Relaxed crystal structures

CaScBC2 (I4mm), no spin, relaxed in r2SCAN:
{"group": "I4mm", "cell": {"a": 3.535, "c": 10.881}, "sites": [["Sc", "2a", 0, 0, 0.335], ["Ca", "2a", 0, 0, 0.6372], ["B", "2a", 0, 0, 0.0053], ["C", "2a", 0, 0, 0.1378], ["C", "2a", 0, 0, 0.8709]]}

KB5C (I4/mmm), relaxed in r2SCAN:
{"group": "I4/mmm", "cell": {"a": 5.946, "c": 7.923}, "sites": [["K", "4d", 0, 0.5, 0.25], ["C", "4e", 0, 0, 0.1423], ["B", "4e", 0, 0, 0.3453], ["B", "8h", 0.1464, 0.1464, 0], ["B", "8h", 0.3513, 0.3513, 0]]}

Be10B3C2 (I4/mmm), relaxed in r2SCAN:
{"group": "I4/mmm", "cell": {"a": 3.109, "c": 23.068}, "sites": [["B", "2a", 0, 0, 0], ["B", "4e", 0, 0, 0.1987], ["C", "4e", 0, 0, 0.4006], ["Be", "8g", 0, 0.5, 0.0522], ["Be", "8g", 0, 0.5, 0.1469], ["Be", "4d", 0, 0.5, 0.25]]}

RbB5C (I4/mmm), relaxed in r2SCAN:
{"group": "I4/mmm", "cell": {"a": 6.023, "c": 8.025}, "sites": [["Rb", "4d", 0, 0.5, 0.25], ["C", "4e", 0, 0, 0.1417], ["B", "4e", 0, 0, 0.3459], ["B", "8h", 0.1456, 0.1456, 0], ["B", "8h", 0.3524, 0.3524, 0]]}

RbB5C (P4mm), no spin, relaxed in r2SCAN:
{"group": "P4mm", "cell": {"a": 4.259, "c": 4.01}, "sites": [["Rb", "1b", 0.5, 0.5, 0.5], ["C", "1a", 0, 0, 0.2872], ["B", "1a", 0, 0, 0.6941], ["B", "4e", 0.2928, 0, 0.0051]]}

LaB4C2 (I4/mmm), relaxed in r2SCAN:
{"group": "I4/mmm", "cell": {"a": 4.947, "c": 5.072}, "sites": [["La", "2a", 0, 0, 0], ["C", "4d", 0, 0.5, 0.25], ["B", "8j", 0.2252, 0.5, 0]]}
